Relaxed structures from a DFT study of the aqueous half-reaction [SnF2(OH)2(H2O)2] + 2 e⁻ ⇌ [SnF2(OH)2]²⁻ + 2 H2O

They can include metastable forms and fragments. Learned potentials proposed many of the starting structures.

A dissolved species (2 F, 2 H, 2 O and 1 Sn atoms, charge -2, singlet), relaxed in B3LYP-D4 in a continuum of water:
7
pbc="F F F"
Sn 0.356 -0.983 -0.195
F -1.13 -0.024 -1.666
F 1.642 -1.049 1.629
O -1.115 -0.282 1.198
O 1.298 0.925 -0.455
H 0.787 1.359 -1.156
H -1.839 0.053 0.645

A dissolved species with 12 outer waters (2 F, 26 H, 14 O and 1 Sn atoms, charge -2, singlet), relaxed in B3LYP-D4 in a continuum of water:
43
pbc="F F F"
Sn -0.196 -2.449 0.155
F -1.475 -1.85 -1.67
F 1.103 -2.214 2.181
O -1.358 -1.005 1.201
O 1.216 -1 -0.503
H 1.454 -1.086 -1.443
H -2.198 -0.852 0.732
O -3.655 -0.673 -0.698
H -2.884 -1.084 -1.158
H -3.527 0.297 -0.785
O 0.939 1.576 -0.164
H 1.037 0.577 -0.292
H 0.496 1.647 0.715
O -3.21 2.093 -0.81
H -2.365 2.151 -1.342
H -3.862 2.615 -1.3
O 1.529 -0.071 3.651
H 1.309 -0.315 4.562
H 1.372 -0.895 3.119
O 3.556 -2.793 1.343
H 3.579 -2.402 0.457
H 2.646 -2.584 1.668
O 2.153 -0.271 -3.242
H 2.731 -0.453 -3.998
H 2.43 0.615 -2.901
O -2.538 3.04 1.764
H -2.799 2.736 0.867
H -1.786 2.456 2.006
O -0.884 2.162 -2.128
H -0.828 1.34 -2.677
H -0.229 2 -1.401
O 2.779 2.168 -2.099
H 2.156 2.111 -1.336
H 2.443 2.9 -2.639
O -0.44 1.251 2.192
H 0.239 0.937 2.829
H -0.815 0.395 1.81
O 0.035 -3.856 3.96
H 0.457 -3.265 3.287
H 0.577 -4.658 3.958
O -0.618 -0.195 -3.528
H 0.363 -0.256 -3.498
H -0.931 -0.84 -2.843
